Crystal record: YSAt (P21/m)

This crystal was derived from BiSAt (P21/m; itself a constructed crystal) by replacing Bi by Y.

How was it computed?
The geometry is from r2SCAN (our DFT code, 620 eV cutoff) under symmetry constraints. Values from the hybrid HSE06 (VASP) and PBEsol (our DFT code) follow a separate relaxation.

Computing times, on virtual CPUs of a shared AMD EPYC server
Method | k-points | One run
r2SCAN (our DFT code) | 3×6×4 | 57 s on 1 CPU
PBEsol (our DFT code) | 3×6×4 | 43 s on 1 CPU
r2SCAN+D3(BJ)+SOC (our DFT code) | 3×6×4 | 76 s on 2 CPUs
HSE03 (VASP) | 2×4×2 | not given
HSE06 (VASP) | 2×4×2 | not given
One run is the wall time to compute the 6-atom cell from scratch, at fixed geometry with those k-points, plus any analysis of its bands, orbitals and charges, which differs between methods. Semilocal runs correct the energies, forces and stresses of HSE03 (VASP) and HSE06 (VASP) for a coarse k-mesh, and a single run's time leaves them out.

The formation energy's elemental references include the S8 molecule. Spin-orbit coupling splits the 6p bands of At by 2 eV or more, so the gaps, masses and densities of states of a method without it are rough. The HSE06 k-mesh is coarse, which can put its gap about 0.05 eV off.

Where are the atoms?
Monoclinic, P21/m (No. 11), with a = 7.273 Å, b = 4.237 Å, c = 7.386 Å, β = 98.1°
S 2e (0.188, 3/4, 0.115)
Y 2e (0.009, 1/4, 0.215)
At 2e (0.266, 1/4, 0.617)

Y has 3 At at 3.28 and 3 S at 2.64 Å.

What does the calculation predict?
Property | Method and value
Band gap (eV) | r2SCAN gives 2.88, HSE06 gives 3.44, PBEsol gives 2.27
Formation energy (eV/atom) | r2SCAN gives −2.045, HSE06 gives −2.046, PBEsol gives −1.741
Volume per atom (Å³) | r2SCAN gives 37.56, HSE06 gives 38.76, PBEsol gives 35.29
Mean static permittivity | r2SCAN gives 8.0, PBEsol gives 8.9
Bulk modulus (GPa) | PBEsol gives 12
Harmonic-mean electron mass (m_e) | r2SCAN gives 1.171, HSE06 gives 1.121, PBEsol gives 1.041

In r2SCAN the gap is indirect; the valence edge is mainly At p; the conduction edge is mainly Y d.

What is known of its stability?
At 0 K, r2SCAN finds no imaginary vibration at the zone centre.